Relaxed crystal structures

YSn2TaN4 (I-42m), relaxed in r2SCAN+rVV10:
{"group": "I-42m", "cell": {"a": 6.229, "c": 6.227}, "sites": [["Y", "2a", 0, 0, 0], ["Sn", "4d", 0, 0.5, 0.25], ["Ta", "2b", 0, 0, 0.5], ["N", "8i", 0.1685, 0.1685, 0.2992]]}

YSn2TaN4 (C2/c), relaxed in r2SCAN+rVV10:
{"group": "C2/c", "cell": {"a": 16.559, "b": 6.493, "c": 5.705, "beta": 117.25}, "sites": [["Ta", "4e", 0, 0.1299, 0.25], ["Y", "4e", 0, 0.6346, 0.25], ["N", "8f", 0.0759, 0.1155, 0.6547], ["N", "8f", 0.0851, 0.6453, 0.7331], ["Sn", "8f", 0.1796, 0.6897, 0.1458]]}

YSn2TaN4 (P3m1), relaxed in r2SCAN+rVV10:
{"group": "P3m1", "cell": {"a": 3.484, "c": 11.687}, "sites": [["Sn", "1a", 0, 0, 0], ["N", "1b", "1/3", "2/3", 0.1065], ["Y", "1c", "2/3", "1/3", 0.2422], ["N", "1a", 0, 0, 0.324], ["Ta", "1a", 0, 0, 0.49], ["N", "1c", "2/3", "1/3", 0.4979], ["N", "1a", 0, 0, 0.6807], ["Sn", "1c", "2/3", "1/3", 0.7596]]}

YSn2TaN4 (C2/c), relaxed in r2SCAN+rVV10:
{"group": "C2/c", "cell": {"a": 14.979, "b": 6.474, "c": 6.884, "beta": 116.63}, "sites": [["Ta", "4e", 0, 0.1429, 0.25], ["Y", "4e", 0, 0.6332, 0.25], ["N", "8f", -0.0584, 0.3366, 0.3715], ["N", "8f", 0.113, 0.9546, 0.3923], ["Sn", "8f", 0.1935, 0.8637, 0.73]]}

YSn2TaN4 (P1), relaxed in r2SCAN+rVV10:
{"group": "P1", "cell": {"a": 3.127, "b": 5.621, "c": 82.65, "alpha": 90.47, "beta": 88.76, "gamma": 106.12}, "sites": [["Sn", "1a", 0.475, 0.95, 0.0103], ["N", "1a", 0.8592, 0.7286, 0.0199], ["N", "1a", 0.1202, 0.2626, 0.0319], ["Ta", "1a", 0.7285, 0.4851, 0.0365], ["N", "1a", 0.3197, 0.6832, 0.0504], ["Y", "1a", -0.023, 0.0029, 0.0547], ["N", "1a", 0.61, 0.2813, 0.0657], ["Ta", "1a", 0.231, 0.5323, 0.0737], ["N", "1a", 0.852, 0.7812, 0.0793], ["Y", "1a", 0.4691, 0.0329, 0.0948], ["N", "1a", 0.1354, 0.3678, 0.0967], ["N", "1a", 0.8398, 0.7948, 0.1125], ["Ta", "1a", 0.2097, 0.5395, 0.117], ["N", "1a", 0.5992, 0.3318, 0.1287], ["Y", "1a", -0.0602, 0.0213, 0.1361], ["N", "1a", 0.2902, 0.7333, 0.1459], ["Ta", "1a", 0.6678, 0.4986, 0.1547], ["N", "1a", 0.0386, 0.2456, 0.1598], ["Y", "1a", 0.4049, 0.9965, 0.1759], ["N", "1a", 0.7351, 0.6582, 0.1767], ["N", "1a", 0.0151, 0.2362, 0.1928], ["Ta", "1a", 0.6398, 0.4916, 0.1978], ["N", "1a", 0.2431, 0.7104, 0.2084], ["Y", "1a", -0.1099, 0.0136, 0.2165], ["N", "1a", 0.5342, 0.3118, 0.2252], ["Ta", "1a", 0.1413, 0.5375, 0.2351], ["N", "1a", 0.7656, 0.792, 0.2402], ["Y", "1a", 0.3781, 0.0357, 0.2566], ["N", "1a", 0.0477, 0.3747, 0.2566], ["N", "1a", 0.7472, 0.7926, 0.2731], ["Ta", "1a", 0.1174, 0.5386, 0.2781], ["N", "1a", 0.4987, 0.3123, 0.2879], ["Y", "1a", -0.1544, 0.0161, 0.2967], ["N", "1a", 0.1891, 0.712, 0.3047], ["Ta", "1a", 0.5746, 0.4954, 0.3155], ["N", "1a", -0.0554, 0.2407, 0.3204], ["Y", "1a", 0.3157, 1.0023, 0.3374], ["N", "1a", 0.6471, 0.6642, 0.3364], ["N", "1a", -0.0685, 0.2521, 0.3534], ["Ta", "1a", 0.5549, 0.5051, 0.3585], ["N", "1a", 0.1691, 0.7435, 0.3674], ["Y", "1a", -0.1926, 0.0313, 0.3772], ["N", "1a", 0.4596, 0.3434, 0.3838], ["Ta", "1a", 0.0541, 0.5462, 0.396], ["N", "1a", 0.6795, 0.8043, 0.4019], ["Y", "1a", 0.2909, 0.0447, 0.4174], ["N", "1a", -0.0549, 0.3501, 0.4148], ["Sn", "1a", 0.0228, 0.5351, 0.4394], ["Sn", "1a", 0.7654, 0.042, 0.4552], ["Sn", "1a", 0.5054, 0.5768, 0.4791], ["Sn", "1a", 0.7591, 0.1054, 0.4929], ["Sn", "1a", 0.5105, 0.6328, 0.5181], ["Sn", "1a", 0.7638, 0.1604, 0.5312], ["Sn", "1a", 0.5219, 0.6791, 0.5566], ["Sn", "1a", 0.778, 0.2075, 0.5694], ["Sn", "1a", 0.5266, 0.7282, 0.595], ["Sn", "1a", 0.7822, 0.2571, 0.608], ["Sn", "1a", 0.5333, 0.7784, 0.6332], ["Sn", "1a", 0.7922, 0.3039, 0.6473], ["Sn", "1a", 0.5561, 0.8211, 0.6712], ["Sn", "1a", 0.7766, 0.3455, 0.6867], ["Sn", "1a", 0.311, 0.8148, 0.7085], ["Sn", "1a", 0.3256, 0.3162, 0.728], ["Sn", "1a", 0.0796, 0.817, 0.7479], ["Sn", "1a", 0.5783, -0.1227, 0.7818], ["Sn", "1a", 0.3347, 0.3476, 0.7665], ["N", "1a", 0.8353, 0.3978, 0.8104], ["N", "1a", 1.0836, -0.0743, 0.8375], ["N", "1a", -0.1755, 0.3908, 0.8237], ["N", "1a", -0.201, 0.3932, 0.8658], ["N", "1a", 1.0765, -0.0714, 0.8507], ["N", "1a", 0.5088, -0.1458, 0.8938], ["N", "1a", -0.2092, 0.3892, 0.879], ["N", "1a", 0.4965, 0.8529, 0.907], ["N", "1a", 0.7514, 0.3886, 0.9217], ["N", "1a", 1.0023, -0.0762, 0.9481], ["N", "1a", 0.7429, 0.3882, 0.9349], ["N", "1a", 0.2462, 0.4424, 0.9731], ["N", "1a", 0.9866, -0.0895, 0.9613], ["N", "1a", 1.2571, 0.4827, 0.9861]]}

YSn2TaN4 (P-3m1), relaxed in r2SCAN+rVV10:
{"group": "P-3m1", "cell": {"a": 3.453, "c": 23.502}, "sites": [["Sn", "1a", 0, 0, 0], ["N", "2d", "1/3", "2/3", 0.0497], ["Y", "2d", "2/3", "1/3", 0.1211], ["N", "2c", 0, 0, 0.1605], ["Ta", "2c", 0, 0, 0.2444], ["N", "2d", "2/3", "1/3", 0.2472], ["N", "2c", 0, 0, 0.3378], ["Sn", "2d", "2/3", "1/3", 0.3787], ["Sn", "1b", 0, 0, 0.5]]}

YSn2TaN4 (C2/m), relaxed in r2SCAN+rVV10:
{"group": "C2/m", "cell": {"a": 14.572, "b": 3.239, "c": 5.803, "beta": 99.98}, "sites": [["Ta", "2a", 0, 0, 0], ["Y", "2d", 0, 0.5, 0.5], ["N", "4i", 0.5767, 0, 0.8926], ["N", "4i", 0.0875, 0, 0.3286], ["Sn", "4i", 0.6806, 0, 0.2149]]}

YSn2TaN4 (P1), relaxed in r2SCAN+rVV10:
{"group": "P1", "cell": {"a": 3.123, "b": 5.576, "c": 83.53, "alpha": 90.45, "beta": 88.21, "gamma": 106.25}, "sites": [["Sn", "1a", 0.015, 0.028, 0.011], ["N", "1a", 0.3857, 0.7832, 0.0194], ["Y", "1a", 0.776, 0.5895, 0.0348], ["N", "1a", 0.1056, 0.2523, 0.037], ["N", "1a", 0.3824, 0.8336, 0.0538], ["Ta", "1a", 1.0162, 0.1071, 0.0571], ["N", "1a", 0.6311, 0.3543, 0.0677], ["Ta", "1a", 0.2622, 0.6276, 0.0746], ["N", "1a", 0.8776, 0.8703, 0.0814], ["Y", "1a", 0.4907, 0.1215, 0.0964], ["N", "1a", 0.1574, 0.458, 0.0982], ["N", "1a", 0.8565, 0.8828, 0.1141], ["Ta", "1a", 0.224, 0.6247, 0.1182], ["N", "1a", 0.6114, 0.4194, 0.1303], ["Y", "1a", 0.9489, 0.1068, 0.1376], ["N", "1a", 0.2983, 0.8227, 0.1479], ["Ta", "1a", 0.672, 0.5838, 0.1562], ["N", "1a", 0.0407, 0.3295, 0.1612], ["Y", "1a", 0.4014, 1.0775, 0.177], ["N", "1a", 0.731, 0.7386, 0.1781], ["N", "1a", 0.0057, 0.3143, 0.194], ["Ta", "1a", 0.6298, 0.5709, 0.1989], ["N", "1a", 0.229, 0.7874, 0.2096], ["Y", "1a", 0.8744, 0.0915, 0.2175], ["N", "1a", 0.5152, 0.3878, 0.2263], ["Ta", "1a", 0.1204, 0.6146, 0.2361], ["N", "1a", 0.7439, 0.87, 0.2411], ["Y", "1a", 0.3516, 0.1128, 0.2574], ["N", "1a", 0.0215, 0.4523, 0.2574], ["N", "1a", 0.7167, 0.8702, 0.2738], ["Ta", "1a", 0.0846, 0.6144, 0.2788], ["N", "1a", 0.4633, 0.3882, 0.2886], ["Y", "1a", 0.8076, 0.0913, 0.2973], ["N", "1a", 0.149, 0.7874, 0.3053], ["Ta", "1a", 0.5313, 0.5696, 0.316], ["N", "1a", 0.899, 0.3132, 0.3209], ["Y", "1a", 0.2657, 0.0749, 0.3377], ["N", "1a", 0.597, 0.736, 0.3368], ["N", "1a", 0.8766, 0.3232, 0.3536], ["Ta", "1a", 0.4993, 0.5773, 0.3587], ["N", "1a", 0.1112, 0.8155, 0.3674], ["Y", "1a", 0.7464, 0.1024, 0.3772], ["N", "1a", 0.3967, 0.4141, 0.3839], ["Ta", "1a", -0.0121, 0.6167, 0.396], ["N", "1a", 0.6128, 0.8762, 0.4018], ["Y", "1a", 0.2195, 0.1148, 0.4172], ["N", "1a", 0.8748, 0.4222, 0.4147], ["Sn", "1a", -0.0538, 0.6059, 0.4392], ["Sn", "1a", 0.6899, 0.1121, 0.4553], ["Sn", "1a", 0.4663, 0.6342, 0.4783], ["Sn", "1a", 0.7166, 0.1615, 0.4932], ["Sn", "1a", 0.4604, 0.6896, 0.5174], ["Sn", "1a", 0.7101, 0.2174, 0.5313], ["Sn", "1a", 0.4504, 0.7362, 0.5558], ["Sn", "1a", 0.7009, 0.2648, 0.5696], ["Sn", "1a", 0.4321, 0.7867, 0.5942], ["Sn", "1a", 0.6805, 0.3143, 0.6083], ["Sn", "1a", 0.4165, 0.8338, 0.6324], ["Sn", "1a", 0.6525, 0.3593, 0.6473], ["Sn", "1a", 0.3945, 0.8792, 0.6703], ["Sn", "1a", 0.6446, 0.4041, 0.6866], ["Sn", "1a", 0.511, 0.8941, 0.7078], ["Sn", "1a", -0.0557, 0.3992, 0.7276], ["Sn", "1a", -0.2937, 0.8946, 0.7471], ["Sn", "1a", 0.1852, 0.9517, 0.7812], ["Sn", "1a", -0.0598, 0.4235, 0.7659], ["N", "1a", 0.4223, 0.4728, 0.8098], ["N", "1a", 0.4043, 0.4684, 0.8229], ["N", "1a", 0.6573, 1.0033, 0.8369], ["N", "1a", 0.6464, 1.0069, 0.85], ["N", "1a", 0.363, 0.4712, 0.865], ["N", "1a", 0.3504, 0.4678, 0.8781], ["N", "1a", 0.0687, 0.9323, 0.8929], ["N", "1a", 1.0582, 0.935, 0.906], ["N", "1a", 0.3129, 0.4708, 0.9207], ["N", "1a", 0.2977, 0.4635, 0.9338], ["N", "1a", 0.5541, 0.9992, 0.9472], ["N", "1a", 0.5416, 0.9967, 0.9603], ["N", "1a", 0.7985, 0.5294, 0.9716], ["N", "1a", 0.7922, 0.5384, 0.9847]]}

Sn3N2 (P-3m1), relaxed in r2SCAN+rVV10:
{"group": "P-3m1", "cell": {"a": 3.327, "c": 9.409}, "sites": [["Sn", "1a", 0, 0, 0], ["N", "2d", "1/3", "2/3", 0.1951], ["Sn", "2d", "2/3", "1/3", 0.3204]]}

YSn2TaN4 (Pbca), relaxed in r2SCAN+rVV10:
{"group": "Pbca", "cell": {"a": 5.615, "b": 24.436, "c": 7.392}, "sites": [["Y", "8c", 0.0487, 0.0669, 0.1154], ["Sn", "8c", 0.0689, 0.6753, 0.1069], ["Sn", "8c", 0.1328, 0.6897, 0.6093], ["Ta", "8c", 0.0055, 0.0571, 0.6643], ["N", "8c", 0.0501, 0.587, 0.0831], ["N", "8c", 0.0594, 0.1683, 0.1262], ["N", "8c", 0.1483, 0.6015, 0.6599], ["N", "8c", 0.2159, 0.0086, 0.8375]]}
